Relaxed structures: Fm-3m CaF2(110) on Pm-3m SrTiO3(110)

1 cell of CaF2(110) on 1 of SrTiO3(110), with [1-10] along [001]; the film is strained by +1.7% and +1.7% in the plane and −1.5% along its normal. The learned potential PET-MAD placed the film on the substrate, for up to three pairs of terminations. DFT then relaxed up to 6 Å on each side of the interface, with the rest of the substrate held and the rest of the film rigid, and the same atoms of each slab alone.

The interface (10 Ca, 20 F, 21 O, 7 Sr and 7 Ti atoms), relaxed in r2SCAN+rVV10:
65
Lattice="3.902 0 0 0 5.5182 0 0 0 51.2" pbc="T T F"
O 1.954 4.438 6.776
O 0.002 2.602 7.682
Ti 1.952 3.034 7.805
Sr 0.001 0.075 7.858
O 1.952 1.203 9.095
O 1.95 3.964 9.355
Ti 1.953 0.065 10.582
Sr 0.001 2.793 10.628
O 0 5.502 10.59
O 1.951 1.38 11.975
O 1.951 4.139 11.975
Sr 0 0 13.354
O 0 2.759 13.354
Ti 1.951 2.759 13.354
O 1.951 1.38 14.734
O 1.951 4.139 14.734
O 0 0 16.113
Ti 1.951 0 16.113
Sr 0 2.759 16.113
O 1.951 1.38 17.493
O 1.951 4.139 17.493
Sr 0 0 18.873
O 0 2.759 18.873
Ti 1.951 2.759 18.873
O 1.956 4.195 20.15
O 1.956 1.435 20.377
Sr 3.893 2.79 21.469
O 0.016 5.499 21.603
Ti 1.893 0.014 21.702
O 1.952 3.775 22.671
O 1.954 0.877 23.392
Ti 1.948 2.76 24.118
O 0.001 2.51 24.214
Sr 3.899 5.449 24.941
O 1.949 4.001 25.44
F 3.892 1.638 27.175
Ca 1.943 3.156 27.514
F 3.896 4.409 27.485
Ca 3.893 0.361 29.235
F 1.942 1.721 29.276
F 1.943 4.536 29.34
F 3.892 1.75 31.158
Ca 1.942 3.121 31.192
F 3.893 4.486 31.177
Ca 3.892 0.357 33.06
F 1.941 1.724 33.06
F 1.941 4.508 33.06
F 3.892 1.749 34.949
Ca 1.941 3.116 34.949
F 3.892 4.483 34.949
Ca 3.892 0.357 36.838
F 1.941 1.724 36.839
F 1.941 4.508 36.838
F 3.892 1.749 38.727
Ca 1.941 3.116 38.728
F 3.892 4.483 38.728
Ca 3.892 0.356 40.588
F 1.942 1.725 40.626
F 1.942 4.506 40.627
F 3.895 1.757 42.48
F 3.894 4.474 42.481
Ca 1.942 3.115 42.589
Ca 3.894 0.355 44.224
F 1.944 1.643 44.404
F 1.944 4.586 44.411

The strained slab of Fm-3m CaF2(110) alone (10 Ca and 20 F atoms), relaxed in r2SCAN+rVV10:
30
Lattice="3.902 0 0 0 5.5182 0 0 0 30.24" pbc="T T F"
F 3.889 1.799 6.622
F 3.889 4.385 6.623
Ca 1.938 3.092 6.787
Ca 3.889 0.333 8.431
F 1.938 1.694 8.535
F 1.938 4.491 8.535
F 3.888 1.723 10.391
Ca 1.937 3.093 10.427
F 3.888 4.461 10.391
Ca 3.887 0.333 12.286
F 1.936 1.7 12.286
F 1.937 4.485 12.286
F 3.888 1.726 14.175
Ca 1.936 3.092 14.175
F 3.887 4.459 14.176
Ca 3.887 0.333 16.065
F 1.936 1.7 16.065
F 1.937 4.485 16.064
F 3.888 1.726 17.954
Ca 1.936 3.092 17.954
F 3.887 4.459 17.954
Ca 3.887 0.333 19.814
F 1.937 1.702 19.853
F 1.937 4.482 19.853
F 3.89 1.733 21.707
F 3.89 4.451 21.707
Ca 1.938 3.092 21.816
Ca 3.89 0.332 23.45
F 1.94 1.619 23.63
F 1.939 4.562 23.637
